Relaxed point defects in WSi2N4 (R3m)

Each is one defect in a periodic cell, named by the atoms that it adds and removes. Nearby atoms may have rearranged, and its site needn't be the most stable one. Unless it was free, the lattice is the bulk crystal's, which may come from another functional.

N in place of one W atom (N49Si24W11, charge -1), loosely relaxed in r2SCAN+rVV10:
84
Lattice="-8.6804 5.0116 0 0 10.0233 0 -1.4467 -0.8353 -9.9415" pbc="T T T"
W -8.603 3.306 -9.94
N -2.441 9.153 -9.94
N -1.421 9.192 -8.81
N -2.882 1.635 -8.696
N -4.324 4.147 -8.683
N -7.193 4.179 -8.692
N -1.446 4.158 -8.685
N -2.89 6.592 -8.702
N -8.629 6.716 -8.682
N -5.734 6.702 -8.703
N -7.249 9.197 -8.68
N -4.495 9.239 -8.66
N -8.672 11.684 -8.686
N -5.785 11.69 -8.691
Si -2.902 1.653 -6.97
Si -7.237 4.164 -6.969
Si -4.341 4.162 -6.952
Si -1.462 4.166 -6.956
Si -8.685 6.677 -6.958
Si -5.778 6.679 -6.975
Si -2.911 6.656 -7.014
Si -4.382 9.178 -6.98
Si -1.5 9.16 -7.021
Si -8.692 11.685 -6.963
Si -5.796 11.677 -6.955
Si -7.245 9.185 -6.946
N -4.345 2.487 -6.463
N -1.453 2.487 -6.462
N -8.72 4.982 -6.543
N -5.796 5.006 -6.465
N -7.234 7.502 -6.458
N -4.342 7.508 -6.466
N -1.465 7.512 -6.507
N -8.697 10.016 -6.457
N -2.913 10.002 -6.497
N -7.243 12.524 -6.465
N -2.903 4.99 -6.431
N -5.819 10.023 -6.408
N -5.796 3.335 -3.473
N -2.899 3.32 -3.477
N -4.35 5.84 -3.471
N -1.457 5.826 -3.507
N -8.688 8.335 -3.476
N -5.789 8.338 -3.478
N -2.895 8.343 -3.472
N -7.253 10.853 -3.481
N -4.371 10.858 -3.531
N -1.467 0.813 -3.443
N -7.276 5.816 -3.399
N -8.699 13.359 -3.434
Si -4.35 2.488 -2.988
Si -1.456 2.488 -2.973
Si -5.791 4.999 -2.975
Si -2.896 4.996 -2.996
Si -7.239 7.512 -2.987
Si -4.333 7.513 -2.972
Si -8.697 10.014 -2.987
Si -5.799 10.02 -3.002
Si -2.936 10.012 -2.963
Si -7.245 12.52 -2.98
Si -8.735 4.983 -2.919
Si -1.466 7.491 -2.928
N -5.749 5.014 -1.25
N -2.876 4.981 -1.261
N -7.184 7.55 -1.261
N -8.68 10.006 -1.256
N -5.802 10.034 -1.264
N -3.046 10.076 -1.281
N -7.226 12.52 -1.255
N -4.338 2.502 -1.25
N -1.435 2.469 -1.246
N -1.441 7.428 -1.239
N -4.287 7.537 -1.241
N -8.656 5.015 -1.13
W -4.314 4.175 -0.001
W -1.437 4.151 -0.001
W -8.574 6.742 0
W -5.737 6.7 -0.001
W -2.811 6.659 -0.001
W -0.013 6.688 0.001
W -7.22 9.206 -0.002
W -4.333 9.24 -0.001
W -2.907 11.632 0
W -5.79 11.693 0

N in place of one W atom (N49Si24W11, charge -3), loosely relaxed in r2SCAN+rVV10:
84
Lattice="-8.6804 5.0116 0 0 10.0233 0 -1.4467 -0.8353 -9.9415" pbc="T T T"
W -5.784 3.345 -9.936
W -2.887 3.289 -9.94
W -10.067 5.793 -9.938
W -7.185 5.869 -9.939
W -8.681 8.349 -9.937
W -5.748 8.42 -9.926
W -4.383 10.792 -9.924
W -7.26 10.876 -9.931
N -2.87 1.597 -8.693
N -4.323 4.143 -8.688
N -7.214 4.193 -8.688
N -1.451 4.152 -8.686
N -2.903 6.598 -8.693
N -8.642 6.689 -8.683
N -5.714 6.698 -8.695
N -7.255 9.202 -8.677
N -1.378 9.243 -8.692
N -8.697 11.703 -8.68
N -5.81 11.709 -8.674
N -4.594 9.337 -8.513
Si -2.889 1.647 -6.971
Si -7.235 4.191 -6.966
Si -4.328 4.172 -6.962
Si -1.457 4.176 -6.964
Si -8.667 6.679 -6.959
Si -5.761 6.695 -6.971
Si -2.899 6.689 -7.019
Si -1.451 9.194 -7.019
Si -8.699 11.708 -6.967
Si -7.231 9.209 -6.939
Si -4.375 9.209 -6.896
Si -5.802 11.686 -6.935
N -4.335 2.497 -6.466
N -1.443 2.499 -6.467
N -5.775 5.016 -6.471
N -7.218 7.525 -6.466
N -1.457 7.528 -6.472
N -8.696 10.03 -6.461
N -7.245 12.545 -6.46
N -8.667 5.022 -6.434
N -2.894 5 -6.433
N -4.335 7.518 -6.423
N -2.889 10.024 -6.412
N -5.844 10.059 -6.305
N -1.424 0.826 -3.502
N -5.783 3.349 -3.469
N -2.883 3.321 -3.468
N -4.317 5.848 -3.463
N -1.436 5.819 -3.521
N -7.2 5.855 -3.517
N -8.669 8.335 -3.467
N -2.872 8.343 -3.502
N -5.763 8.356 -3.467
N -7.24 10.857 -3.463
N -4.372 10.881 -3.545
N -8.673 13.364 -3.476
Si -2.904 10.032 -3.161
Si -4.342 2.509 -2.972
Si -1.434 2.484 -2.959
Si -5.774 5.022 -2.97
Si -2.871 5.001 -2.981
Si -7.211 7.508 -2.979
Si -4.313 7.52 -2.961
Si -8.683 10.012 -2.974
Si -5.791 10.028 -2.978
Si -7.237 12.533 -2.968
Si -8.651 5.007 -2.944
Si -1.427 7.499 -2.946
N -3.081 10.133 -1.417
N -2.876 4.969 -1.254
N -8.551 5.076 -1.275
N -1.434 7.379 -1.277
N -7.191 7.528 -1.256
N -8.681 9.992 -1.251
N -7.238 12.533 -1.258
N -1.431 2.436 -1.243
N -4.358 2.514 -1.245
N -5.759 5.026 -1.248
N -4.274 7.54 -1.243
N -5.8 10.039 -1.247
N -2.147 9.601 -0.565
W -2.815 6.665 0
W -0.02 6.697 -0.004
W -7.256 14.207 -0.003

N in place of one W atom (N49Si24W11, charge -5), loosely relaxed in r2SCAN+rVV10:
84
Lattice="-8.6804 5.0116 0 0 10.0233 0 -1.4467 -0.8353 -9.9415" pbc="T T T"
W -5.784 3.353 -9.93
W -4.329 5.894 -9.935
W -5.816 8.332 -9.886
W -4.435 10.82 -9.885
W -7.269 10.854 -9.927
N -2.888 1.613 -8.7
N -7.224 4.184 -8.682
N -4.331 4.171 -8.68
N -1.475 4.154 -8.685
N -2.913 6.648 -8.679
N -8.712 6.659 -8.719
N -5.806 6.658 -8.67
N -7.313 9.175 -8.67
N -1.313 9.221 -8.692
N -8.698 11.683 -8.672
N -5.842 11.715 -8.639
N -4.664 9.233 -8.542
Si -2.91 1.64 -6.993
Si -7.26 4.186 -6.967
Si -4.342 4.174 -6.964
Si -1.477 4.173 -6.967
Si -8.701 6.668 -6.996
Si -5.796 6.68 -6.957
Si -2.917 6.694 -7.027
Si -1.471 9.178 -7.045
Si -8.718 11.702 -6.963
Si -7.255 9.201 -6.95
Si -4.396 9.18 -6.936
Si -5.824 11.689 -6.918
N -4.351 2.494 -6.458
N -1.465 2.492 -6.471
N -5.795 5 -6.454
N -7.258 7.516 -6.472
N -1.47 7.523 -6.458
N -2.916 10.012 -6.456
N -8.688 5.023 -6.428
N -2.909 4.997 -6.423
N -4.367 7.499 -6.41
N -8.716 10.024 -6.446
N -7.269 12.543 -6.44
N -5.856 10.055 -6.32
N -7.157 5.87 -3.619
N -1.396 0.831 -3.505
N -5.765 3.331 -3.482
N -2.888 3.331 -3.483
N -1.428 5.823 -3.526
N -4.304 5.851 -3.489
N -8.661 8.341 -3.508
N -5.76 8.356 -3.486
N -2.87 8.362 -3.469
N -7.212 10.84 -3.48
N -8.649 13.325 -3.549
N -4.301 10.842 -3.421
Si -1.428 2.494 -2.98
Si -8.605 4.984 -3.037
Si -5.764 5.021 -2.992
Si -2.865 5.011 -2.978
Si -7.21 7.5 -3.019
Si -4.31 7.522 -2.971
Si -8.674 10.013 -2.99
Si -5.767 10.012 -2.959
Si -7.225 12.517 -2.981
Si -4.323 2.501 -2.949
Si -1.415 7.513 -2.924
Si -2.817 10.018 -2.941
N -8.377 4.995 -1.42
N -1.478 2.512 -1.282
N -5.736 5.012 -1.271
N -2.884 5.009 -1.257
N -7.24 7.502 -1.293
N -4.34 7.523 -1.265
N -1.448 7.48 -1.273
N -8.702 10.007 -1.273
N -7.228 12.499 -1.272
N -4.368 2.513 -1.236
N -5.797 10.013 -1.249
N -2.786 10.063 -1.193
N -1.687 10.184 -0.3
W -0.015 1.534 -0.091
W -1.459 4.152 -0.007
W -5.788 6.682 -0.013
W -0.033 6.713 -0.004
W -7.273 9.172 -0.011
W -7.23 14.167 -0.023

N in place of one W atom (N49Si24W11, charge -7), loosely relaxed in r2SCAN+rVV10:
84
Lattice="-8.6804 5.0116 0 0 10.0233 0 -1.4467 -0.8353 -9.9415" pbc="T T T"
W -1.459 0.685 -9.851
W -7.224 5.84 -9.935
W -8.668 13.33 -9.921
N -3.13 9.366 -9.659
N -4.218 9.239 -8.77
N -7.164 4.165 -8.68
N -4.327 4.171 -8.702
N -1.452 4.159 -8.683
N -2.9 6.599 -8.697
N -8.683 6.664 -8.664
N -5.777 6.678 -8.673
N -7.242 9.168 -8.709
N -8.668 11.659 -8.666
N -5.806 11.692 -8.715
N -2.911 1.683 -8.647
N -9.785 14.209 -8.549
Si -7.243 4.162 -6.953
Si -4.295 4.217 -6.976
Si -1.438 4.208 -6.96
Si -2.86 6.936 -7.045
Si -4.021 9.047 -7.005
Si -1.609 9.037 -6.962
Si -7.157 9.157 -6.995
Si -5.726 11.648 -6.995
Si -2.869 1.72 -6.933
Si -8.683 6.631 -6.93
Si -5.798 6.653 -6.95
Si -8.613 11.651 -6.941
N -5.683 9.967 -6.555
N -4.337 2.542 -6.47
N -5.775 4.983 -6.461
N -2.866 5.038 -6.453
N -7.238 7.501 -6.468
N -8.612 9.974 -6.471
N -7.162 12.498 -6.473
N -1.409 2.538 -6.445
N -8.648 4.996 -6.375
N -4.433 7.446 -6.353
N -1.294 7.409 -6.312
N -2.839 10.175 -6.305
N -4.412 10.886 -3.619
N -1.461 0.822 -3.479
N -2.902 3.321 -3.485
N -5.821 3.353 -3.508
N -4.347 5.83 -3.486
N -1.457 5.822 -3.518
N -7.233 5.854 -3.515
N -8.692 8.333 -3.468
N -5.812 8.346 -3.474
N -2.917 8.327 -3.536
N -7.269 10.85 -3.502
N -8.69 13.358 -3.491
Si -4.376 2.496 -3.033
Si -5.81 5.017 -2.976
Si -2.891 5.002 -2.988
Si -4.347 7.51 -2.994
Si -8.71 10.012 -2.977
Si -5.806 10.03 -2.998
Si -2.944 10.011 -3.015
Si -7.263 12.528 -2.98
Si -1.458 2.471 -2.95
Si -8.7 4.992 -2.905
Si -7.249 7.495 -2.947
Si -1.464 7.525 -2.928
N -3.213 10.064 -1.41
N -4.394 2.521 -1.318
N -8.536 5.024 -1.267
N -5.772 5.013 -1.264
N -2.877 5.002 -1.276
N -4.355 7.495 -1.282
N -1.458 7.489 -1.279
N -8.699 10.001 -1.265
N -5.859 10.002 -1.283
N -7.236 12.507 -1.279
N -1.434 2.447 -1.25
N -7.259 7.482 -1.23
W -2.983 11.67 -0.066
W -1.451 4.147 -0.002
W -4.328 4.177 -0.026
W -2.869 6.719 -0.015
W -0.034 6.708 -0.001
W -7.268 9.161 -0.001
W -4.366 9.165 -0.046
W -5.813 11.684 -0.025

N in place of one W atom (N49Si24W11, charge -2, atomic moments summing to 0.8 μB), loosely relaxed in r2SCAN+rVV10:
84
Lattice="-8.6804 5.0116 0 0 10.0233 0 -1.4467 -0.8353 -9.9415" pbc="T T T"
N -1.422 9.187 -8.807
N -2.883 1.633 -8.697
N -7.191 4.176 -8.687
N -4.321 4.16 -8.682
N -1.449 4.166 -8.683
N -2.884 6.616 -8.691
N -8.634 6.719 -8.68
N -5.756 6.685 -8.688
N -7.242 9.194 -8.677
N -4.474 9.24 -8.656
N -8.668 11.673 -8.681
N -5.781 11.689 -8.69
Si -2.902 1.651 -6.973
Si -7.238 4.163 -6.97
Si -4.34 4.165 -6.955
Si -1.465 4.169 -6.958
Si -8.687 6.676 -6.961
Si -5.781 6.677 -6.968
Si -2.911 6.66 -7.02
Si -4.379 9.176 -6.987
Si -1.503 9.157 -7.029
Si -8.692 11.684 -6.963
Si -5.796 11.674 -6.958
Si -7.244 9.185 -6.949
N -4.345 2.488 -6.465
N -1.455 2.488 -6.463
N -8.72 4.983 -6.542
N -5.797 5.002 -6.456
N -7.239 7.503 -6.452
N -4.347 7.507 -6.457
N -1.461 7.512 -6.497
N -8.698 10.014 -6.453
N -2.911 10.004 -6.488
N -7.242 12.522 -6.462
N -2.904 4.988 -6.423
N -5.82 10.024 -6.403
N -1.464 0.815 -3.452
N -5.795 3.333 -3.476
N -2.898 3.32 -3.475
N -4.351 5.837 -3.48
N -1.457 5.825 -3.515
N -8.69 8.336 -3.475
N -5.794 8.338 -3.484
N -2.9 8.343 -3.481
N -7.254 10.851 -3.486
N -4.372 10.859 -3.536
N -7.276 5.817 -3.399
N -8.695 13.359 -3.443
Si -4.349 2.486 -2.985
Si -1.456 2.486 -2.97
Si -5.791 4.998 -2.974
Si -2.894 5 -2.993
Si -7.24 7.512 -2.984
Si -4.336 7.511 -2.979
Si -8.7 10.017 -2.985
Si -5.798 10.02 -2.999
Si -2.933 10.01 -2.956
Si -7.246 12.519 -2.979
Si -8.737 4.98 -2.91
Si -1.466 7.495 -2.922
N -4.334 2.501 -1.251
N -5.746 5.011 -1.255
N -2.874 4.994 -1.262
N -4.309 7.52 -1.255
N -7.189 7.552 -1.262
N -8.683 10.013 -1.258
N -5.796 10.031 -1.267
N -3.025 10.077 -1.286
N -7.221 12.509 -1.26
N -1.436 2.467 -1.245
N -1.436 7.453 -1.249
N -8.657 5.01 -1.133
W -7.151 4.132 0.001
W -4.312 4.177 -0.001
W -1.438 4.157 0
W -8.573 6.737 0.001
W -5.745 6.698 -0.001
W -2.833 6.694 -0.001
W -0.007 6.704 0
W -7.22 9.211 -0.001
W -4.322 9.203 -0.001
N -0.992 9.987 0.001
W -2.911 11.621 0
W -5.784 11.692 0

N in place of one W atom (N49Si24W11, charge -4, atomic moments summing to 0.8 μB), loosely relaxed in r2SCAN+rVV10:
84
Lattice="-8.6804 5.0116 0 0 10.0233 0 -1.4467 -0.8353 -9.9415" pbc="T T T"
W -5.781 3.348 -9.936
W -4.329 5.875 -9.938
W -5.834 8.337 -9.907
W -4.407 10.825 -9.912
W -7.267 10.865 -9.929
N -2.883 1.606 -8.699
N -7.217 4.181 -8.681
N -4.329 4.164 -8.683
N -1.469 4.161 -8.684
N -2.912 6.64 -8.689
N -8.688 6.677 -8.703
N -5.794 6.665 -8.672
N -7.291 9.193 -8.662
N -1.355 9.245 -8.701
N -8.698 11.692 -8.679
N -5.823 11.711 -8.663
N -4.573 9.261 -8.597
Si -2.904 1.643 -6.982
Si -7.249 4.184 -6.964
Si -4.337 4.177 -6.965
Si -1.475 4.179 -6.965
Si -8.691 6.67 -6.976
Si -5.79 6.684 -6.958
Si -2.912 6.694 -7.036
Si -4.373 9.183 -6.966
Si -1.468 9.182 -7.04
Si -8.711 11.702 -6.967
Si -7.251 9.202 -6.942
Si -5.812 11.684 -6.938
N -4.348 2.495 -6.466
N -1.459 2.496 -6.473
N -5.79 5.005 -6.455
N -7.251 7.519 -6.462
N -1.462 7.524 -6.469
N -7.254 12.537 -6.45
N -8.685 5.017 -6.438
N -2.906 5.003 -6.425
N -4.36 7.51 -6.433
N -8.709 10.026 -6.448
N -5.834 10.043 -6.359
N -2.908 10.017 -6.449
N -7.177 5.858 -3.562
N -1.412 0.823 -3.483
N -5.766 3.333 -3.479
N -2.883 3.325 -3.471
N -4.309 5.845 -3.481
N -1.429 5.825 -3.525
N -8.666 8.335 -3.482
N -2.878 8.347 -3.48
N -5.769 8.353 -3.478
N -7.225 10.847 -3.477
N -4.319 10.846 -3.45
N -8.657 13.347 -3.505
Si -4.328 2.499 -2.957
Si -1.432 2.489 -2.963
Si -8.624 4.996 -2.991
Si -5.763 5.015 -2.986
Si -2.863 5.009 -2.977
Si -7.211 7.502 -2.99
Si -4.318 7.515 -2.968
Si -8.681 10.015 -2.982
Si -5.78 10.016 -2.967
Si -2.853 10.007 -3.005
Si -7.227 12.524 -2.973
Si -1.423 7.507 -2.92
N -1.453 2.478 -1.255
N -5.745 5.014 -1.266
N -2.879 4.997 -1.256
N -8.454 5.068 -1.341
N -7.221 7.525 -1.266
N -4.341 7.518 -1.259
N -1.455 7.461 -1.271
N -8.698 10.007 -1.263
N -5.803 10.027 -1.253
N -7.236 12.518 -1.264
N -4.362 2.509 -1.241
N -2.892 10.039 -1.245
N -1.767 9.965 -0.437
W -1.451 4.149 -0.001
W -7.227 4.171 -0.013
W -8.654 6.61 -0.026
W -5.774 6.686 -0.004
W -0.032 6.709 -0.005
W -7.254 9.191 -0.003

N in place of one W atom (N49Si24W11, charge -6, atomic moments summing to 0.7 μB), loosely relaxed in r2SCAN+rVV10:
84
Lattice="-8.6804 5.0116 0 0 10.0233 0 -1.4467 -0.8353 -9.9415" pbc="T T T"
W -1.451 0.704 -9.864
W -2.897 3.315 -9.94
W -7.226 5.84 -9.935
W -1.492 5.868 -9.936
W -8.707 8.333 -9.939
W -8.675 13.351 -9.915
N -3.132 9.324 -9.661
N -4.217 9.232 -8.765
N -2.913 1.674 -8.657
N -7.178 4.168 -8.68
N -4.328 4.172 -8.7
N -1.453 4.161 -8.683
N -2.892 6.605 -8.697
N -8.684 6.667 -8.665
N -5.783 6.682 -8.672
N -7.229 9.168 -8.71
N -8.674 11.663 -8.667
N -5.8 11.692 -8.717
N -9.821 14.196 -8.565
Si -4.297 4.212 -6.973
Si -1.433 4.204 -6.957
Si -2.856 6.895 -7.034
Si -4.049 9.059 -7.003
Si -7.157 9.155 -6.993
Si -5.724 11.648 -6.994
Si -2.868 1.71 -6.937
Si -7.239 4.157 -6.95
Si -8.681 6.634 -6.932
Si -5.791 6.654 -6.947
Si -1.572 9.054 -6.948
Si -8.618 11.652 -6.939
N -5.676 9.962 -6.56
N -4.331 2.536 -6.471
N -5.775 4.982 -6.461
N -2.865 5.041 -6.457
N -7.234 7.499 -6.468
N -8.611 9.974 -6.469
N -7.164 12.493 -6.474
N -1.411 2.533 -6.448
N -8.657 4.988 -6.389
N -4.414 7.449 -6.357
N -1.306 7.416 -6.313
N -2.836 10.154 -6.315
N -4.413 10.889 -3.624
N -1.458 0.822 -3.48
N -2.902 3.322 -3.485
N -5.824 3.353 -3.499
N -4.348 5.831 -3.486
N -1.457 5.822 -3.517
N -7.234 5.858 -3.517
N -8.693 8.336 -3.47
N -5.809 8.349 -3.475
N -2.914 8.329 -3.533
N -7.267 10.859 -3.492
N -8.697 13.364 -3.481
Si -4.376 2.497 -3.033
Si -1.459 2.473 -2.956
Si -5.809 5.019 -2.979
Si -2.893 5.002 -2.989
Si -7.248 7.502 -2.954
Si -4.346 7.512 -2.997
Si -8.707 10.014 -2.979
Si -5.803 10.033 -3
Si -2.946 10.015 -3.027
Si -7.269 12.534 -2.972
Si -8.694 5.001 -2.913
Si -1.466 7.518 -2.933
N -3.206 10.072 -1.418
N -4.396 2.525 -1.312
N -8.525 5.041 -1.265
N -5.772 5.014 -1.263
N -2.882 4.997 -1.273
N -4.355 7.494 -1.282
N -1.458 7.463 -1.275
N -8.696 10 -1.263
N -5.853 10.008 -1.28
N -7.254 12.52 -1.262
N -1.435 2.45 -1.249
N -7.256 7.493 -1.233
W -4.351 9.161 -0.056
W -2.983 11.657 -0.069
W -4.333 4.182 -0.014
W -2.878 6.719 -0.011
W -5.812 11.684 -0.016

Si in place of one N atom (N47Si25W12, charge +1), loosely relaxed in r2SCAN+rVV10:
84
Lattice="-8.6804 5.0116 0 0 10.0233 0 -1.4467 -0.8353 -9.9415" pbc="T T T"
W -1.451 0.844 -9.923
W -5.787 3.321 -9.924
W -2.901 3.335 -9.923
W -7.273 5.827 -9.921
W -4.299 5.826 -9.925
W -1.448 5.859 -9.914
W -8.699 8.366 -9.924
W -5.786 8.4 -9.927
W -2.88 8.363 -9.92
W -7.245 10.858 -9.924
W -4.332 10.855 -9.915
W -8.676 13.36 -9.923
N -2.892 1.669 -8.662
N -7.219 4.141 -8.664
N -4.353 4.141 -8.664
N -1.461 4.185 -8.665
N -8.706 6.716 -8.664
N -5.75 6.706 -8.659
N -7.272 9.197 -8.664
N -1.438 9.195 -8.666
N -8.683 11.699 -8.661
N -5.789 11.68 -8.665
N -2.902 6.733 -8.631
N -4.304 9.159 -8.632
Si -5.841 6.653 -6.959
Si -2.889 1.684 -6.926
Si -7.236 4.168 -6.939
Si -4.342 4.167 -6.944
Si -1.442 4.176 -6.932
Si -8.691 6.688 -6.939
Si -2.835 6.66 -6.934
Si -7.245 9.194 -6.945
Si -1.433 9.198 -6.938
Si -4.332 9.254 -6.934
Si -8.668 11.694 -6.926
Si -5.788 11.701 -6.932
N -4.34 2.504 -6.428
N -1.448 2.514 -6.425
N -8.673 5.019 -6.442
N -5.785 5.011 -6.429
N -2.898 5.013 -6.426
N -7.236 7.523 -6.43
N -1.436 7.529 -6.413
N -8.684 10.028 -6.428
N -5.79 10.023 -6.426
N -2.881 10.031 -6.413
N -7.229 12.528 -6.425
N -4.336 7.522 -6.165
Si -4.344 7.52 -4.259
N -1.453 0.832 -3.468
N -5.786 3.35 -3.464
N -2.897 3.349 -3.468
N -7.236 5.849 -3.475
N -1.448 5.85 -3.475
N -4.343 5.904 -3.544
N -5.745 8.329 -3.55
N -2.945 8.326 -3.537
N -8.676 8.354 -3.464
N -7.231 10.856 -3.468
N -4.341 10.861 -3.476
N -8.689 13.366 -3.467
Si -4.341 2.514 -2.971
Si -1.449 2.507 -2.973
Si -8.688 5.01 -2.972
Si -5.802 5.021 -2.974
Si -2.882 5.021 -2.977
Si -7.235 7.505 -2.975
Si -1.447 7.504 -2.972
Si -8.676 10.023 -2.971
Si -5.776 10.033 -2.978
Si -2.908 10.034 -2.972
Si -7.236 12.531 -2.973
Si -4.337 7.519 -1.609
N -5.813 10.036 -1.251
N -4.337 2.492 -1.236
N -1.451 2.505 -1.235
N -8.674 5.018 -1.237
N -5.784 4.988 -1.246
N -2.897 4.986 -1.25
N -7.255 7.535 -1.246
N -1.423 7.536 -1.244
N -8.692 10.036 -1.236
N -2.868 10.038 -1.244
N -7.239 12.53 -1.235

Si in place of one N atom (N47Si25W12, charge +3), loosely relaxed in r2SCAN+rVV10:
84
Lattice="-8.6804 5.0116 0 0 10.0233 0 -1.4467 -0.8353 -9.9415" pbc="T T T"
W -1.454 0.848 -9.931
W -4.343 0.855 -9.917
W -2.913 3.344 -9.939
W -5.803 3.356 -9.94
W -7.228 5.825 -9.914
W -4.389 5.813 -9.936
W -1.474 5.866 -9.927
W -8.7 8.379 -9.924
W -5.809 8.417 -9.937
W -2.911 8.376 -9.929
W -7.266 10.889 -9.923
N -2.898 1.683 -8.672
N -7.263 4.183 -8.669
N -4.35 4.176 -8.673
N -1.475 4.191 -8.682
N -8.677 6.691 -8.671
N -5.772 6.725 -8.661
N -2.966 6.71 -8.66
N -7.294 9.217 -8.668
N -1.459 9.199 -8.684
N -8.714 11.715 -8.673
N -5.804 11.711 -8.673
N -4.316 9.168 -8.639
Si -5.866 6.663 -6.958
Si -2.852 6.661 -6.958
Si -2.901 1.696 -6.929
Si -7.259 4.18 -6.924
Si -4.356 4.179 -6.933
Si -1.455 4.184 -6.939
Si -8.702 6.697 -6.932
Si -7.263 9.211 -6.938
Si -1.454 9.209 -6.947
Si -4.35 9.274 -6.936
Si -8.691 11.707 -6.931
Si -5.806 11.718 -6.934
N -4.354 2.517 -6.442
N -1.457 2.524 -6.438
N -8.695 5.027 -6.444
N -5.803 5.022 -6.441
N -2.911 5.023 -6.439
N -7.247 7.54 -6.423
N -1.468 7.539 -6.43
N -8.703 10.042 -6.437
N -5.807 10.036 -6.429
N -2.898 10.041 -6.418
N -7.252 12.541 -6.436
N -4.354 7.53 -6.179
Si -4.357 7.43 -4.331
N -4.356 5.832 -3.633
N -1.468 0.813 -3.484
N -5.807 3.33 -3.477
N -2.904 3.327 -3.484
N -7.254 5.83 -3.487
N -1.459 5.831 -3.487
N -8.668 8.333 -3.465
N -7.243 10.835 -3.485
N -4.357 10.856 -3.478
N -8.723 13.345 -3.471
N -5.655 8.254 -3.374
N -3.056 8.259 -3.375
Si -4.355 2.513 -2.982
Si -1.458 2.494 -2.989
Si -8.706 4.992 -2.987
Si -5.81 4.999 -3.016
Si -2.902 4.997 -3.021
Si -7.261 7.467 -2.953
Si -1.449 7.467 -2.954
Si -8.686 10.005 -2.984
Si -5.791 10.057 -2.961
Si -2.921 10.062 -2.962
Si -7.255 12.517 -2.991
Si -4.332 7.789 -1.839
N -5.788 5.026 -1.271
N -2.926 5.006 -1.279
N -4.352 2.517 -1.239
N -1.457 2.507 -1.244
N -8.695 5.022 -1.246
N -7.219 7.522 -1.235
N -1.492 7.521 -1.236
N -8.7 10.039 -1.244
N -5.84 10.076 -1.239
N -2.878 10.07 -1.238
N -7.264 12.533 -1.247
W -7.248 14.206 -0.001

Si in place of one N atom (N47Si25W12, charge +5), loosely relaxed in r2SCAN+rVV10:
84
Lattice="-8.6804 5.0116 0 0 10.0233 0 -1.4467 -0.8353 -9.9415" pbc="T T T"
N -2.878 1.644 -8.712
N -7.263 4.181 -8.715
N -4.336 4.169 -8.711
N -1.449 4.177 -8.715
N -8.69 6.652 -8.714
N -5.791 6.679 -8.717
N -2.878 6.695 -8.688
N -7.238 9.194 -8.711
N -4.322 9.193 -8.687
N -8.694 11.719 -8.713
N -5.788 11.689 -8.716
Si -1.455 9.18 -7.676
Si -2.873 1.701 -6.975
Si -7.209 4.144 -6.983
Si -4.336 4.172 -6.958
Si -1.446 4.195 -6.97
Si -8.694 6.715 -6.981
Si -5.801 6.672 -6.97
Si -2.93 6.676 -6.956
Si -7.233 9.19 -6.959
Si -4.361 9.156 -6.955
Si -8.641 11.692 -6.978
Si -5.768 11.681 -6.971
N -4.322 2.488 -6.477
N -1.442 2.515 -6.465
N -8.821 4.926 -6.516
N -5.802 5.003 -6.478
N -2.888 5.025 -6.463
N -7.246 7.504 -6.478
N -4.351 7.508 -6.452
N -1.442 7.686 -6.497
N -2.743 9.937 -6.501
N -8.684 10.044 -6.477
N -5.771 10.018 -6.464
N -7.221 12.524 -6.466
Si -1.416 9.19 -5.25
N -1.45 0.734 -3.651
N -8.78 13.419 -3.663
N -2.821 8.395 -3.617
N -5.789 3.347 -3.539
N -2.902 3.335 -3.528
N -7.236 5.846 -3.526
N -4.331 5.847 -3.524
N -1.448 5.851 -3.506
N -8.677 8.349 -3.537
N -5.783 8.361 -3.525
N -7.244 10.855 -3.529
N -4.338 10.857 -3.507
Si -1.449 2.525 -3.098
Si -5.777 5.012 -3.051
Si -7.229 7.527 -3.05
Si -4.358 7.508 -3.062
Si -7.219 12.519 -3.101
Si -4.348 2.511 -3.024
Si -8.642 5.038 -2.971
Si -2.898 5.002 -3.023
Si -1.455 7.472 -2.96
Si -8.68 10.014 -3.024
Si -5.798 10.025 -3.024
Si -2.936 10.042 -2.962
N -4.34 2.505 -1.276
N -1.438 2.456 -1.333
N -8.7 4.999 -1.286
N -5.782 5.001 -1.296
N -2.891 5.006 -1.274
N -7.241 7.525 -1.295
N -4.306 7.537 -1.302
N -1.452 7.543 -1.265
N -8.681 10.024 -1.275
N -5.791 10.027 -1.275
N -2.876 10.005 -1.266
N -7.275 12.562 -1.336
W -7.231 4.179 -0.068
W -8.677 6.683 -0.065
W -2.887 1.664 -0.021
W -4.337 4.178 -0.023
W -1.446 4.167 -0.033
W -5.786 6.68 -0.037
W -2.891 6.674 -0.014
W -7.231 9.188 -0.024
W -4.346 9.193 -0.014
W -1.445 9.19 -0.023
W -8.682 11.701 -0.021
W -5.795 11.698 -0.035
